Relaxed structures: Zr(0001) on Ti2N(101) (anti-rutile structure)

The metal film is strained to fit the substrate, and the learned potential PET-MAD placed it. DFT then relaxed the substrate's upper half and the film's two nearest planes, with the rest of the film rigid.

The interface (16 N, 32 Ti and 24 Zr atoms), relaxed in r2SCAN+rVV10:
72
Lattice="-5.7764 0 0 0 -9.8499 0 0 0 29.4466" pbc="T T F"
Ti -4.244 -6.443 5.503
Ti -1.361 -5.875 5.5
Ti -4.244 -1.518 5.503
Ti -1.361 -0.95 5.5
N -3.103 -9.793 5.941
N -0.214 -7.443 5.941
N -3.103 -4.868 5.941
N -0.214 -2.518 5.941
Ti -4.846 -8.944 6.745
Ti -1.957 -8.294 6.743
Ti -4.846 -4.019 6.745
Ti -1.957 -3.369 6.743
Ti -0.134 -6.412 7.863
Ti -3.022 -5.902 7.863
Ti -0.134 -1.486 7.863
Ti -3.022 -0.977 7.863
N -4.722 -9.843 8.602
N -1.834 -7.395 8.602
N -4.722 -4.918 8.602
N -1.834 -2.47 8.602
Ti -0.598 -8.849 9.362
Ti -3.486 -8.388 9.362
Ti -0.598 -3.924 9.362
Ti -3.486 -3.463 9.362
Ti -1.764 -6.388 10.424
Ti -4.652 -5.926 10.424
Ti -1.782 -1.462 10.402
Ti -4.67 -1.002 10.402
N -3.416 -7.377 11.192
N -0.527 -4.937 11.192
N -3.426 -2.462 11.154
N -0.537 -0.002 11.154
Ti -2.181 -8.854 11.911
Ti -5.07 -3.46 11.912
Ti -5.059 -8.402 11.957
Ti -2.17 -3.912 11.957
Ti -3.324 -6.413 13.036
Ti -0.435 -5.902 13.036
Ti -3.427 -1.428 12.953
Ti -0.538 -1.037 12.953
N -5.043 -2.397 13.728
N -2.155 -0.068 13.727
N -4.976 -7.379 13.795
N -2.087 -4.936 13.794
Ti -0.854 -8.482 14.335
Ti -3.743 -3.834 14.335
Ti -3.647 -8.812 14.505
Ti -0.76 -3.502 14.504
Zr -2.197 -1.31 15.752
Zr -5.085 -1.155 15.751
Zr -4.952 -6.541 15.904
Zr -2.064 -5.771 15.905
Zr -1.393 -8.512 16.872
Zr -4.277 -3.8 16.873
Zr -3.962 -8.631 18.407
Zr -1.075 -3.68 18.406
Zr -0.561 -6.727 18.84
Zr -3.45 -5.584 18.84
Zr -3.495 -1.792 18.803
Zr -0.607 -0.669 18.803
Zr -1.718 -8.617 21.286
Zr -4.607 -6.975 21.286
Zr -1.718 -5.334 21.286
Zr -4.607 -3.692 21.286
Zr -1.718 -2.05 21.286
Zr -4.607 -0.409 21.286
Zr -3.644 -8.617 23.855
Zr -0.756 -6.975 23.855
Zr -3.644 -5.334 23.855
Zr -0.756 -3.692 23.855
Zr -3.644 -2.05 23.855
Zr -0.756 -0.409 23.855

The strained film alone (24 Zr atoms), relaxed in r2SCAN+rVV10:
24
Lattice="-5.7764 0 0 0 -9.8499 0 0 0 29.4466" pbc="T T F"
Zr -1.692 -8.623 16.342
Zr -4.585 -6.957 16.258
Zr -1.695 -5.342 16.254
Zr -1.685 -2.053 16.262
Zr -4.572 -0.411 16.266
Zr -4.583 -3.685 16.352
Zr -3.622 -8.605 18.657
Zr -0.658 -6.947 18.664
Zr -3.552 -5.369 18.665
Zr -0.734 -3.701 18.666
Zr -3.542 -2.002 18.66
Zr -0.654 -0.453 18.66
Zr -1.718 -8.617 21.286
Zr -4.607 -6.975 21.286
Zr -1.718 -5.334 21.286
Zr -4.607 -3.692 21.286
Zr -1.718 -2.05 21.286
Zr -4.607 -0.409 21.286
Zr -3.644 -8.617 23.855
Zr -0.756 -6.975 23.855
Zr -3.644 -5.334 23.855
Zr -0.756 -3.692 23.855
Zr -3.644 -2.05 23.855
Zr -0.756 -0.409 23.855

The substrate's slab alone (16 N and 32 Ti atoms), relaxed in r2SCAN+rVV10:
48
Lattice="-5.7764 0 0 0 -9.8499 0 0 0 29.4466" pbc="T T F"
Ti -4.244 -6.443 5.503
Ti -1.361 -5.875 5.5
Ti -4.244 -1.518 5.503
Ti -1.361 -0.95 5.5
N -3.103 -9.793 5.941
N -0.214 -7.443 5.941
N -3.103 -4.868 5.941
N -0.214 -2.518 5.941
Ti -4.846 -8.944 6.745
Ti -1.957 -8.294 6.743
Ti -4.846 -4.019 6.745
Ti -1.957 -3.369 6.743
Ti -0.134 -6.412 7.863
Ti -3.022 -5.902 7.863
Ti -0.134 -1.486 7.863
Ti -3.022 -0.977 7.863
N -4.722 -9.843 8.602
N -1.834 -7.395 8.602
N -4.722 -4.918 8.602
N -1.834 -2.47 8.602
Ti -0.598 -8.849 9.362
Ti -3.486 -8.388 9.362
Ti -0.598 -3.924 9.362
Ti -3.486 -3.463 9.362
Ti -1.752 -6.407 10.426
Ti -4.64 -5.907 10.425
Ti -1.752 -1.482 10.426
Ti -4.64 -0.982 10.425
N -3.422 -7.383 11.173
N -0.534 -4.931 11.172
N -3.422 -2.458 11.173
N -0.534 -0.006 11.172
Ti -2.25 -8.894 11.902
Ti -5.138 -8.345 11.902
Ti -2.25 -3.969 11.902
Ti -5.138 -3.42 11.902
Ti -3.287 -6.499 13.039
Ti -0.398 -5.816 13.037
Ti -3.287 -1.574 13.039
Ti -0.398 -0.891 13.037
N -5.045 -7.329 13.835
N -2.156 -4.987 13.835
N -5.045 -2.404 13.835
N -2.156 -0.062 13.835
Ti -3.92 -8.921 14.256
Ti -1.035 -8.317 14.255
Ti -3.92 -3.996 14.256
Ti -1.035 -3.392 14.255

The strained film alone (24 Zr atoms), relaxed in r2SCAN+rVV10:
24
Lattice="-5.7764 0 0 0 -9.8499 0 0 0 29.4466" pbc="T T F"
Zr -1.132 -8.615 16.653
Zr -4.02 -6.974 16.653
Zr -1.132 -5.332 16.653
Zr -4.02 -3.69 16.653
Zr -1.132 -2.049 16.653
Zr -4.02 -0.407 16.653
Zr -3.033 -8.615 19.058
Zr -0.145 -6.973 19.058
Zr -3.033 -5.332 19.058
Zr -0.145 -3.69 19.058
Zr -3.033 -2.048 19.058
Zr -0.145 -0.407 19.058
Zr -1.135 -8.617 21.688
Zr -4.023 -6.975 21.688
Zr -1.135 -5.333 21.688
Zr -4.023 -3.692 21.688
Zr -1.135 -2.05 21.688
Zr -4.023 -0.408 21.688
Zr -3.061 -8.617 24.257
Zr -0.172 -6.975 24.257
Zr -3.061 -5.333 24.257
Zr -0.172 -3.692 24.257
Zr -3.061 -2.05 24.257
Zr -0.172 -0.408 24.257
